Relaxed structures from a DFT study of O on N's site next to a vacancy of Ga in GaN (P63mc)

They can include metastable forms, forms that only their symmetry keeps from distorting, and reference structures, such as a clean host or a free molecule. Many lattices were held, and may come from another functional. Learned potentials proposed many of the starting structures, and made any amorphous part.

A supercell with the defect (77 Ga, 77 N and 1 O atoms, charge -2), relaxed in r2SCAN:
155
Lattice="11.1438 -2.7574 5.1846 -1.592 -8.2721 10.3692 6.3679 -5.5148 -10.3692" pbc="T T T"
N 7.965 -6.431 -8.411
Ga 6.362 -7.353 -7.789
N 9.553 -7.353 -5.828
N 12.735 -7.357 -5.829
N 6.376 -7.344 -5.827
N 4.777 -4.598 -5.828
Ga 6.373 -9.187 -5.183
Ga 4.775 -6.436 -5.188
Ga 7.963 -6.431 -5.188
Ga 11.148 -6.434 -5.186
N 15.919 -9.193 -3.251
N 11.14 -6.44 -3.251
N 6.372 -9.186 -3.226
N 9.551 -9.192 -3.231
N 12.734 -9.19 -3.22
N 4.777 -6.434 -3.23
N 7.96 -6.433 -3.232
N 3.185 -3.678 -3.234
N 6.366 -3.676 -3.233
Ga 4.774 -10.122 -2.601
Ga 7.959 -10.112 -2.593
Ga 11.146 -10.108 -2.587
Ga 14.335 -10.115 -2.598
Ga 6.369 -7.352 -2.589
Ga 15.911 -7.358 -2.605
Ga 9.56 -7.346 -2.597
Ga 12.724 -7.344 -2.574
Ga 4.773 -4.592 -2.593
Ga 7.969 -4.587 -2.619
O 7.724 -4.727 -0.737
N 11.269 -4.673 -0.685
N 6.367 -12.867 -0.637
N 4.774 -10.111 -0.64
N 7.961 -10.111 -0.637
N 11.134 -10.101 -0.635
N 14.337 -10.123 -0.64
N 3.184 -7.356 -0.639
N 6.361 -7.367 -0.636
N 12.745 -7.389 -0.629
N 9.545 -7.34 -0.645
N 4.758 -4.595 -0.638
N 3.19 -1.839 -0.637
Ga 4.767 -11.953 -0.002
Ga 7.955 -11.952 -0.003
Ga 14.334 -11.971 -0.011
Ga 11.138 -11.94 0.003
Ga 6.362 -9.201 0
Ga 9.551 -9.176 0
Ga 12.746 -9.203 -0.001
Ga 7.962 -6.454 0.006
Ga 4.774 -6.435 -0.001
Ga 11.147 -6.384 -0.004
Ga 14.315 -6.426 -0.012
Ga 3.171 -3.677 -0.001
Ga 6.346 -3.66 0.006
Ga 1.591 -0.923 -0.002
N 7.952 -6.429 1.94
N 6.366 -3.686 1.941
N 9.554 -14.708 1.952
N 14.328 -11.951 1.951
N 4.778 -11.948 1.959
N 7.96 -11.948 1.951
N 11.138 -11.943 1.956
N 3.18 -9.194 1.952
N 6.367 -9.193 1.954
N 9.549 -9.184 1.952
N 12.741 -9.199 1.955
N 1.595 -6.434 1.954
N 4.773 -6.437 1.953
N 11.15 -6.444 1.957
N 3.18 -3.678 1.954
N 9.544 -3.681 2.115
Ga 6.368 -12.866 2.596
Ga 9.552 -12.867 2.591
Ga 12.735 -12.874 2.587
Ga 4.771 -10.11 2.594
Ga 7.963 -10.109 2.592
Ga 11.143 -10.106 2.589
Ga 14.329 -10.117 2.59
Ga 3.179 -7.357 2.595
Ga 12.731 -7.351 2.586
Ga 6.371 -7.349 2.589
Ga 9.557 -7.335 2.586
Ga 1.587 -4.598 2.598
Ga 4.778 -4.596 2.59
Ga 7.998 -4.573 2.582
Ga 11.109 -4.574 2.551
Ga 3.185 -1.838 2.59
Ga 6.383 -1.842 2.584
N 6.373 -12.863 4.549
N 9.55 -12.866 4.54
N 12.731 -12.863 4.541
N 4.787 -10.11 4.543
N 7.966 -10.112 4.54
N 11.145 -10.107 4.536
N 6.369 -7.356 4.539
N 9.547 -7.351 4.541
N 12.733 -7.36 4.545
N 3.191 -7.348 4.548
N 4.775 -4.594 4.544
N 14.323 -15.599 4.562
N 1.625 -10.1 4.556
N 1.6 -4.594 4.55
N 7.932 -4.614 4.57
N 11.167 -4.61 4.561
Ga 9.551 -3.677 5.124
Ga 12.735 -14.704 5.187
Ga 14.324 -11.955 5.183
Ga 4.773 -11.949 5.179
Ga 7.966 -11.945 5.202
Ga 11.143 -11.946 5.186
Ga 3.193 -9.19 5.189
Ga 6.376 -9.193 5.186
Ga 9.554 -9.188 5.187
Ga 12.734 -9.193 5.186
Ga 1.582 -6.441 5.185
Ga 4.782 -6.434 5.186
Ga 7.957 -6.436 5.197
Ga 11.142 -6.432 5.186
Ga 3.186 -3.676 5.184
Ga 6.369 -3.678 5.197
N 12.725 -14.701 7.145
N 7.957 -11.95 7.145
N 11.145 -11.941 7.119
N 3.19 -9.19 7.144
N 6.363 -9.192 7.119
N 9.561 -9.195 7.12
N 1.594 -6.434 7.142
N 4.78 -6.432 7.139
N 7.961 -6.447 7.15
N 11.142 -6.441 7.144
Ga 9.552 -12.865 7.839
Ga 12.717 -12.862 7.795
Ga 1.586 -10.106 7.77
Ga 4.786 -10.106 7.773
Ga 7.962 -10.111 7.839
Ga 11.135 -10.116 7.783
Ga -0.011 -7.362 7.768
Ga 3.186 -7.351 7.776
Ga 6.37 -7.367 7.794
Ga 9.551 -7.374 7.798
N 4.782 -10.118 9.725
N 11.155 -10.107 9.73
N 7.956 -9.965 9.685
N 3.181 -7.354 9.732
N 6.341 -7.328 9.74
N 9.58 -7.338 9.743
Ga 11.094 -11.963 10.36
Ga 3.192 -9.195 10.367
Ga 6.412 -9.215 10.366
Ga 9.517 -9.234 10.362
N 11.154 -11.949 12.326
N 6.361 -9.182 12.326
N 9.559 -9.187 12.327
Ga 7.96 -10.151 12.921
